Relaxed structures from a DFT study of the aqueous cleavage of the Si-O bond of Si(OSiH3)2F-OSiH3 (a cluster model of SiO2) by F⁻ with NH4⁺; 3 further explicit waters, its parts already together

They can include metastable forms and fragments. Learned potentials proposed many of the starting structures.

The reactants' complex (2 F, 19 H, 1 N, 6 O and 4 Si atoms, singlet), relaxed in B3LYP-D4 in a continuum of water:
32
pbc="F F F"
F -2.185 1.313 2.865
Si -1.102 0.819 1.775
O -0.182 2.109 1.507
Si 1.085 2.815 0.712
O -0.336 -0.411 2.474
Si 1.124 -1.1 2.836
O -1.957 0.34 0.499
Si -3.016 0.695 -0.719
F 0.978 -0.054 -0.103
N -0.431 -2.247 -0.468
O -1.041 -1.676 -3.186
O 0.363 0.571 -2.558
O 3.551 -0.457 -0.208
H 2.368 2.182 1.081
H 0.872 2.79 -0.75
H 1.101 4.226 1.167
H 1.025 -1.6 4.228
H 2.209 -0.1 2.746
H 1.379 -2.24 1.93
H -2.408 1.69 -1.632
H -3.301 -0.562 -1.442
H -4.265 1.246 -0.14
H 0.157 -1.385 -0.267
H 0.117 -3.097 -0.308
H -0.734 -2.205 -1.466
H -1.252 -2.26 0.144
H -0.529 -2.175 -3.839
H -0.544 -0.826 -3.06
H -0.16 1.386 -2.548
H 0.598 0.399 -1.604
H 3.941 0.103 0.478
H 2.574 -0.287 -0.144

The products' complex (2 F, 19 H, 1 N, 6 O and 4 Si atoms, singlet), relaxed in B3LYP-D4 in a continuum of water:
32
pbc="F F F"
F -0.227 -2.372 -0.514
Si 0.49 -1.248 0.566
O 1.429 -0.632 -0.687
Si 1.618 -1.153 -2.247
O 1.093 -2.503 1.479
Si 2.041 -2.586 2.821
O -2.055 0.44 -1.355
Si -2.985 -0.316 -2.491
F 1.194 -0.092 1.634
N -0.685 2.697 -0.294
O -1.036 -0.611 0.846
O 2.064 2.053 -0.511
O -1.314 1.722 2.349
H 0.373 -1.007 -3.036
H 2.661 -0.282 -2.843
H 2.084 -2.559 -2.298
H 1.391 -1.952 3.995
H 3.365 -1.955 2.597
H 2.246 -4.026 3.115
H -2.401 -1.62 -2.892
H -4.364 -0.553 -1.989
H -3.041 0.591 -3.661
H 0.345 2.545 -0.403
H -1.203 2.005 -0.87
H -0.935 3.65 -0.576
H -0.941 2.537 0.699
H 2.551 2.286 0.293
H -1.752 -0.051 -0.539
H 1.93 1.078 -0.457
H -0.683 1.881 3.069
H -1.068 0.157 1.458
H -2.188 1.875 2.741

An intermediate (2 F, 19 H, 1 N, 6 O and 4 Si atoms, singlet), relaxed in B3LYP-D4 in a continuum of water:
32
pbc="F F F"
F -0.506 1.021 0.319
Si 0.993 0.247 0.002
O 1.714 1.156 1.186
Si 3.241 1.25 1.797
O 0.297 -1.228 0.37
Si 0.953 -2.739 0.548
O 0.917 0.784 -1.579
Si 1.998 0.668 -2.83
F 2.512 -0.545 -0.336
N -2.48 -1.023 -0.498
O -4.036 0.045 1.621
O -1.747 1.073 2.727
O -1.785 0.99 -2.405
H 3.67 -0.041 2.386
H 3.209 2.277 2.866
H 4.216 1.669 0.761
H 2.012 -2.746 1.583
H -0.163 -3.614 0.984
H 1.492 -3.254 -0.732
H 2.217 -0.741 -3.232
H 3.291 1.304 -2.484
H 1.384 1.4 -3.963
H -1.544 -1.203 -0.091
H -2.361 -0.321 -1.261
H -1.23 1.119 1.894
H -3.113 -0.644 0.243
H -2.867 -1.891 -0.878
H -4.614 0.768 1.333
H -3.284 0.487 2.088
H -1.773 1.982 3.06
H -0.84 1.01 -2.137
H -1.775 0.74 -3.341

An intermediate (2 F, 19 H, 1 N, 6 O and 4 Si atoms, singlet), relaxed in B3LYP-D4 in a continuum of water:
32
pbc="F F F"
F 0.855 1.075 1.265
Si 0.77 -0.293 0.261
O -0.532 0.456 -0.635
Si -1.217 -0.093 -2.023
O -0.254 -1.094 1.411
Si -0.75 -2.652 1.493
O 0.795 -1.604 -0.867
Si 1.903 -2.614 -1.495
F 2.242 -0.836 0.939
N -1.715 1.002 2.55
O 1.965 0.756 -0.972
O -1.291 2.814 0.287
O 1.108 3.286 -1.152
H -2.243 0.922 -2.387
H -1.916 -1.392 -1.868
H -0.264 -0.184 -3.157
H -1.648 -3.034 0.374
H -1.513 -2.797 2.761
H 0.39 -3.603 1.526
H 3.088 -1.892 -2.031
H 1.268 -3.356 -2.616
H 2.39 -3.612 -0.506
H -1.277 1.312 3.423
H -1.194 0.17 2.173
H -2.693 0.756 2.735
H -1.668 1.768 1.849
H 1.68 1.716 -1.038
H -1.058 1.923 -0.103
H -2.09 3.101 -0.18
H 1.704 3.924 -0.73
H 0.281 3.315 -0.62
H 2.886 0.762 -0.667

An intermediate (2 F, 19 H, 1 N, 6 O and 4 Si atoms, singlet), relaxed in B3LYP-D4 in a continuum of water:
32
pbc="F F F"
F 1.327 2.01 -1.03
Si 0.184 0.901 -0.395
O 1.601 -0.439 -0.487
Si 2.025 -1.243 -1.904
O -0.187 0.324 -1.996
Si -0.683 0.99 -3.395
O -0.865 -0.304 0.324
Si -2.041 -1.172 -0.414
F -1.03 2.093 -0.423
N -1.458 1.614 2.744
O 0.723 1.289 1.221
O 2.463 -1.435 1.731
O -0.066 -1.395 2.682
H 3.236 -2.014 -1.522
H 0.989 -2.192 -2.353
H 2.385 -0.281 -2.962
H -0.589 -0.048 -4.455
H 0.152 2.149 -3.807
H -2.096 1.45 -3.324
H -2.814 -1.837 0.671
H -2.986 -0.331 -1.191
H -1.516 -2.241 -1.3
H -0.393 -0.998 1.832
H -1.377 2.34 3.462
H -2.237 1.843 2.118
H -1.648 0.712 3.194
H 3.013 -0.82 2.24
H 1.356 2.019 1.224
H -0.555 1.537 2.173
H 1.98 -0.782 0.396
H -0.484 -2.267 2.735
H 1.593 -1.473 2.21

An intermediate (2 F, 19 H, 1 N, 6 O and 4 Si atoms, singlet), relaxed in B3LYP-D4 in a continuum of water:
32
pbc="F F F"
F 1.118 1.604 -1.387
Si 0.453 0.108 -0.921
O -0.088 0.713 0.634
Si -1.36 1.695 0.943
O -1.098 0.446 -1.637
Si -1.635 1.23 -2.957
O -0.374 -1.606 -0.501
Si -1.866 -2.087 -1.114
F 1 -0.62 -2.374
N 2.845 1.603 1.332
O 1.9 -0.446 -0.114
O 0.83 -0.58 2.841
O 0.629 -2.908 1.489
H -1.389 2.901 0.077
H -1.208 2.151 2.352
H -2.672 1.008 0.84
H -3.084 0.936 -3.108
H -0.944 0.8 -4.202
H -1.475 2.703 -2.834
H -1.852 -2.085 -2.589
H -2.001 -3.488 -0.639
H -2.989 -1.301 -0.571
H 0.035 -2.15 0.26
H 2.536 0.762 0.746
H 2.35 1.585 2.23
H 3.855 1.579 1.505
H 0.169 -0.438 3.534
H 2.523 -0.854 -0.73
H 2.606 2.47 0.839
H 0.493 -0.081 2.05
H -0.02 -3.507 1.888
H 0.713 -2.144 2.119
